Relaxed structures: Pm-3n W(110) on Amm2 KNbO3(010)

2 cells of W(110) on 3 of KNbO3(010), with [1-10] along [10-1]; the film is strained by −2.0% and −3.6% in the plane and +2.6% along its normal. The learned potential PET-MAD placed the film on the substrate, for up to three pairs of terminations. DFT then relaxed up to 6 Å on each side of the interface, with the rest of the substrate held and the rest of the film rigid, and the same atoms of each slab alone.

The interface (K21Nb21O63W64), relaxed in r2SCAN+rVV10:
169
Lattice="3.9654 5.7014 0 -7.9309 5.7014 0 0 0 50.4" pbc="T T F"
O -1.982 1.568 7.693
O -5.947 7.27 7.693
O -1.982 7.27 7.693
K 0.002 0.03 8.658
K -3.964 5.731 8.658
K 0.002 5.731 8.658
O -3.966 3.104 8.948
O 0 3.104 8.948
O -3.965 8.806 8.948
Nb -1.983 2.7 9.047
Nb -5.948 8.402 9.047
Nb -1.983 8.402 9.047
O -5.948 4.515 10.277
O -1.983 4.515 10.277
O 1.983 4.515 10.277
O -1.983 1.567 10.481
O -5.949 7.269 10.481
O -1.984 7.269 10.481
O -0.001 0.091 11.818
K -3.962 2.858 11.843
K 0.003 2.858 11.843
Nb -5.934 5.601 11.795
Nb -1.968 5.601 11.795
Nb 1.997 5.601 11.795
O -3.967 5.793 11.818
O -0.001 5.793 11.818
K -3.962 8.559 11.843
O -1.983 1.504 13.236
O -5.948 4.355 13.21
O -1.983 4.355 13.21
O 1.983 4.355 13.21
O -5.948 7.205 13.236
O -1.983 7.205 13.236
Nb -1.983 2.756 14.644
O -3.965 2.938 14.644
O 0 2.938 14.644
K -3.965 5.684 14.644
K 0 5.684 14.644
Nb -5.948 8.457 14.644
Nb -1.983 8.457 14.644
O -3.965 8.639 14.644
K -3.965 11.385 14.644
O -1.983 1.504 16.052
O -5.948 4.355 16.077
O -1.983 4.355 16.077
O 1.983 4.355 16.077
O -5.948 7.205 16.052
O -1.983 7.205 16.052
O 0 0.087 17.485
K 0 2.833 17.485
Nb -5.948 5.606 17.485
Nb -1.983 5.606 17.485
Nb 1.983 5.606 17.485
O -3.965 5.788 17.485
O 0 5.788 17.485
K -3.965 8.534 17.485
K 0 8.534 17.485
O -1.983 1.504 18.919
O -5.948 4.355 18.893
O -1.983 4.355 18.893
O 1.983 4.355 18.893
O -5.948 7.205 18.919
O -1.983 7.205 18.919
Nb -1.983 2.756 20.327
O -3.965 2.938 20.327
O 0 2.938 20.327
K -3.965 5.684 20.327
K 0 5.684 20.327
Nb -5.948 8.457 20.327
Nb -1.983 8.457 20.327
O -3.965 8.639 20.327
K -3.965 11.385 20.327
O -1.983 7.132 21.736
O -1.978 1.449 21.793
O -1.986 4.29 21.765
O -5.955 7.143 21.78
O -1.994 9.985 21.844
O 1.992 4.309 21.854
Nb -1.982 5.667 23.042
K 0.012 2.841 23.12
K 0 8.543 23.119
K -3.979 8.551 23.123
Nb -5.943 5.634 23.155
O -3.955 5.741 23.195
O -0.021 5.744 23.203
Nb 1.98 5.692 23.158
O 0.007 0.051 23.284
O -1.999 4.298 24.585
O -1.996 7.145 24.584
O -5.898 4.342 24.715
O 1.926 4.365 24.738
O 1.923 7.087 24.744
O -5.865 7.078 24.751
Nb -1.985 2.958 25.843
O -0.02 2.778 25.936
Nb 1.985 2.854 25.862
Nb -1.989 8.453 25.852
O -3.941 8.709 25.996
O -3.977 2.88 26.094
K -3.891 5.663 26.136
K -0.075 5.751 26.131
K 0.003 0.028 26.166
O -2.09 7.325 27.445
O -1.852 4.046 27.465
O -5.978 8.424 27.789
W -1.389 4.393 29.261
W -2.511 6.979 29.257
W 1.321 4.013 29.376
W -5.202 7.352 29.366
W -3.98 4.934 30.183
W 0.095 6.427 30.174
W -0.05 2.056 30.252
W -3.844 9.3 30.256
W -2.434 2.88 31.14
W 2.486 5.617 31.12
W -6.363 5.754 31.126
W -1.445 8.484 31.138
W -1.94 5.686 32.035
W -5.905 8.533 32.027
W 0.035 4.275 32.052
W -3.916 7.096 32.059
W -0.452 1.422 32.93
W -4.414 4.275 32.945
W 0.533 7.092 32.944
W -3.428 9.951 32.933
W -1.949 3.544 33.886
W 2.033 4.973 33.882
W -5.914 6.395 33.883
W -1.931 7.825 33.886
W 0.542 2.842 34.793
W -3.423 5.693 34.793
W -0.458 5.676 34.793
W -4.423 8.526 34.793
W -1.943 1.405 35.721
W -3.921 2.835 35.709
W -5.908 4.256 35.721
W -7.886 5.686 35.709
W -1.44 4.269 36.636
W 1.525 4.251 36.636
W -5.405 7.119 36.636
W -2.44 7.102 36.636
W 0.04 2.122 37.54
W -3.925 4.972 37.54
W 0.042 6.397 37.543
W -3.923 9.248 37.543
W -2.435 2.83 38.455
W -6.401 5.681 38.455
W 2.52 5.686 38.456
W -1.445 8.537 38.456
W 0.044 4.255 39.362
W -1.937 5.684 39.355
W -3.922 7.106 39.362
W -5.902 8.534 39.355
W -0.429 1.438 40.248
W -4.394 4.289 40.248
W 0.518 7.079 40.249
W -3.447 9.929 40.249
W -1.924 3.57 41.245
W 2.014 4.945 41.247
W -5.889 6.421 41.245
W -1.952 7.795 41.247
W 0.568 2.884 42.098
W -0.478 5.624 42.095
W -3.398 5.735 42.098
W -4.444 8.475 42.095
W -1.933 1.401 42.783
W -3.914 2.831 42.796
W -5.899 4.252 42.783
W -7.879 5.682 42.796

The strained slab of Pm-3n W(110) alone (W64), relaxed in r2SCAN+rVV10:
64
Lattice="3.9654 5.7014 0 -7.9309 5.7014 0 0 0 26.88" pbc="T T F"
W 1.375 4.073 6.74
W -1.325 4.47 6.739
W -2.591 6.924 6.74
W -5.29 7.321 6.739
W -0.017 2.077 7.421
W -3.982 4.928 7.421
W 0.067 6.466 7.421
W -3.898 9.317 7.421
W -2.447 2.856 8.407
W -6.412 5.707 8.407
W 2.496 5.687 8.408
W -1.469 8.538 8.408
W 0.025 4.271 9.317
W -1.958 5.697 9.312
W -3.941 7.122 9.317
W -5.923 8.548 9.312
W -0.468 1.429 10.212
W -4.433 4.28 10.212
W 0.518 7.114 10.211
W -3.447 9.964 10.211
W -1.96 3.56 11.151
W 2.01 4.983 11.151
W -5.925 6.41 11.151
W -1.955 7.834 11.151
W 0.525 2.855 12.064
W -3.441 5.705 12.064
W -0.475 5.689 12.064
W -4.44 8.539 12.064
W -1.96 1.418 12.992
W -3.938 2.848 12.98
W -5.926 4.269 12.992
W -7.904 5.698 12.98
W -1.457 4.282 13.907
W 1.507 4.264 13.906
W -5.423 7.132 13.907
W -2.458 7.114 13.906
W 0.023 2.134 14.811
W -3.942 4.985 14.811
W 0.025 6.41 14.814
W -3.941 9.261 14.814
W -2.453 2.843 15.726
W -6.418 5.694 15.726
W 2.503 5.699 15.727
W -1.463 8.549 15.727
W 0.026 4.268 16.633
W -1.954 5.696 16.626
W -3.939 7.118 16.633
W -5.92 8.547 16.626
W -0.446 1.451 17.519
W -4.412 4.301 17.519
W 0.501 7.091 17.52
W -3.465 9.942 17.52
W -1.941 3.583 18.516
W 1.996 4.958 18.518
W -5.906 6.434 18.516
W -1.969 7.808 18.518
W 0.55 2.897 19.369
W -0.496 5.637 19.366
W -3.415 5.748 19.369
W -4.461 8.488 19.366
W -1.951 1.414 20.054
W -3.931 2.844 20.066
W -5.916 4.264 20.054
W -7.896 5.695 20.066

The interface (K21Nb21O63W64), relaxed in r2SCAN+rVV10:
169
Lattice="3.9654 5.7014 0 -7.9309 5.7014 0 0 0 48" pbc="T T F"
O -1.982 1.568 6.545
O -5.947 7.27 6.545
O -1.982 7.27 6.545
K 0.002 0.03 7.51
K -3.964 5.731 7.51
K 0.002 5.731 7.51
O -3.966 3.104 7.801
O 0 3.104 7.801
O -3.965 8.806 7.801
Nb -1.983 2.7 7.899
Nb -5.948 8.402 7.899
Nb -1.983 8.402 7.899
O -5.948 4.515 9.13
O -1.983 4.515 9.13
O 1.983 4.515 9.13
O -1.983 1.567 9.333
O -5.949 7.269 9.333
O -1.984 7.269 9.333
Nb -5.934 5.601 10.647
Nb -1.968 5.601 10.647
Nb 1.997 5.601 10.647
O -0.001 0.091 10.67
K -3.962 2.858 10.695
K 0.003 2.858 10.695
O -3.967 5.793 10.67
O -0.001 5.793 10.67
K -3.962 8.559 10.695
O -1.983 1.504 12.088
O -5.948 4.355 12.062
O -1.983 4.355 12.062
O 1.983 4.355 12.062
O -5.948 7.205 12.088
O -1.983 7.205 12.088
Nb -1.983 2.756 13.496
O -3.965 2.938 13.496
O 0 2.938 13.496
K -3.965 5.684 13.496
K 0 5.684 13.496
Nb -5.948 8.457 13.496
Nb -1.983 8.457 13.496
O -3.965 8.639 13.496
K -3.965 11.385 13.496
O -1.983 1.504 14.904
O -5.948 4.355 14.929
O -1.983 4.355 14.929
O 1.983 4.355 14.929
O -5.948 7.205 14.904
O -1.983 7.205 14.904
O 0 0.087 16.338
K 0 2.833 16.338
Nb -5.948 5.606 16.338
Nb -1.983 5.606 16.338
Nb 1.983 5.606 16.338
O -3.965 5.788 16.338
O 0 5.788 16.338
K -3.965 8.534 16.338
K 0 8.534 16.338
O -5.948 4.355 17.746
O -1.983 4.355 17.746
O 1.983 4.355 17.746
O -1.983 1.504 17.771
O -5.948 7.205 17.771
O -1.983 7.205 17.771
Nb -1.983 2.756 19.179
O -3.965 2.938 19.179
O 0 2.938 19.179
K -3.965 5.684 19.179
K 0 5.684 19.179
Nb -5.948 8.457 19.179
Nb -1.983 8.457 19.179
O -3.965 8.639 19.179
K -3.965 11.385 19.179
O -1.991 1.452 20.639
O -5.956 7.135 20.585
O -1.97 7.109 20.585
O -5.962 4.291 20.673
O -1.978 4.272 20.687
O 1.978 4.314 20.733
Nb -1.961 5.657 21.947
K -3.962 8.567 21.934
K -0.009 2.849 22.018
K -3.943 2.874 21.974
Nb -5.952 5.668 21.968
Nb 1.955 5.699 22.016
O -3.938 5.76 22.043
O -0.016 0.077 22.12
O -0.022 5.736 22.062
O -5.891 7.236 23.388
O -1.895 7.29 23.376
O -5.895 4.392 23.532
O 1.916 4.386 23.622
O 1.76 7.199 23.621
O -1.946 4.36 23.657
K -3.926 5.906 24.626
Nb -5.873 8.544 24.73
Nb -2.004 8.524 24.72
K -3.966 11.301 24.744
O 0.001 2.653 24.822
Nb -1.947 2.901 24.892
O -3.941 8.711 24.921
K 0.076 5.774 25.206
O -4.03 3.222 25.311
O -6.025 6.963 26.072
O -2.016 7.142 26.074
O -1.704 1.29 26.426
W 0.124 2.034 26.866
W -3.859 4.211 27.064
W -5.359 6.328 27.803
W -1.467 3.913 27.941
W -2.237 6.893 27.947
W 1.76 4.052 28.041
W 2.149 6.819 28.605
W -3.828 11.099 28.9
W 0.107 8.19 28.975
W -1.88 9.592 28.991
W -4.331 8.174 29.477
W 0.676 2.519 29.633
W -0.344 5.404 29.614
W -3.326 5.357 29.726
W -1.809 3.19 30.616
W 2.128 4.653 30.645
W -5.802 6.075 30.636
W -1.883 7.459 30.709
W -0.346 1.066 31.518
W 0.643 6.755 31.538
W -3.376 9.581 31.512
W -4.313 3.929 31.563
W 0.144 3.92 32.432
W -1.844 5.333 32.459
W -3.836 6.764 32.471
W -5.81 8.189 32.456
W -2.352 2.474 33.387
W -6.318 5.324 33.387
W 2.614 5.342 33.386
W -1.352 8.193 33.386
W 0.133 1.77 34.291
W -3.833 4.621 34.291
W 0.131 6.047 34.294
W -3.835 8.897 34.294
W -1.352 3.918 35.197
W 1.614 3.901 35.198
W -5.317 6.768 35.197
W -2.352 6.751 35.198
W 2.115 6.762 36.127
W 0.132 8.193 36.135
W -1.85 9.613 36.127
W -3.834 11.043 36.135
W 0.611 2.467 37.026
W -3.354 5.317 37.026
W -0.359 5.343 37.016
W -4.325 8.194 37.016
W -1.845 3.203 37.886
W 2.119 4.637 37.921
W -5.811 6.054 37.886
W -1.846 7.488 37.921
W 0.643 6.792 38.864
W -3.322 9.643 38.864
W -0.362 1.059 39.004
W -4.327 3.909 39.004
W 0.128 3.92 39.624
W -1.845 5.348 39.625
W -3.838 6.771 39.624
W -5.81 8.199 39.625
W -2.281 2.574 40.555
W -6.246 5.425 40.555
W 2.462 5.152 40.693
W -1.504 8.003 40.693
W 0.228 6.22 41.411
W -3.737 9.071 41.411

The strained slab of Pm-3n W(110) alone (W64), relaxed in r2SCAN+rVV10:
64
Lattice="3.9654 5.7014 0 -7.9309 5.7014 0 0 0 28" pbc="T T F"
W 0.172 1.934 6.833
W -3.794 4.785 6.832
W -1.53 3.746 7.59
W -5.495 6.597 7.59
W 1.682 4.03 7.721
W -2.285 6.881 7.721
W 2.088 6.802 8.609
W 0.08 8.239 8.603
W -1.878 9.652 8.609
W -3.885 11.089 8.603
W -0.382 5.392 9.209
W -4.347 8.243 9.209
W 0.616 2.561 9.391
W -3.349 5.411 9.392
W -1.888 3.241 10.348
W -5.854 6.092 10.348
W 2.071 4.657 10.385
W -1.895 7.508 10.385
W -0.405 1.096 11.248
W -4.37 3.947 11.248
W 0.565 6.775 11.22
W -3.401 9.625 11.22
W 0.091 3.954 12.162
W -1.884 5.374 12.161
W -3.874 6.804 12.162
W -5.849 8.225 12.161
W -2.398 2.507 13.095
W -6.363 5.357 13.095
W 2.568 5.375 13.094
W -1.397 8.226 13.094
W 0.087 1.803 13.999
W -3.878 4.654 13.999
W 0.085 6.079 14.002
W -3.88 8.93 14.002
W 1.568 3.933 14.906
W -1.398 3.95 14.906
W -5.363 6.801 14.906
W -2.397 6.784 14.906
W 2.069 6.795 15.835
W 0.086 8.225 15.843
W -1.896 9.646 15.835
W -3.879 11.076 15.843
W 0.565 2.5 16.734
W -3.4 5.35 16.734
W -0.405 5.376 16.724
W -4.37 8.227 16.724
W -1.891 3.236 17.594
W 2.074 4.67 17.629
W -5.856 6.087 17.594
W -1.892 7.52 17.629
W 0.597 6.825 18.573
W -3.368 9.675 18.573
W -0.407 1.092 18.712
W -4.373 3.942 18.712
W 0.082 3.953 19.332
W -1.89 5.381 19.333
W -3.883 6.804 19.332
W -5.856 8.232 19.333
W -2.327 2.607 20.264
W -6.292 5.458 20.264
W 2.416 5.185 20.401
W -1.549 8.036 20.401
W 0.183 6.253 21.119
W -3.783 9.104 21.119
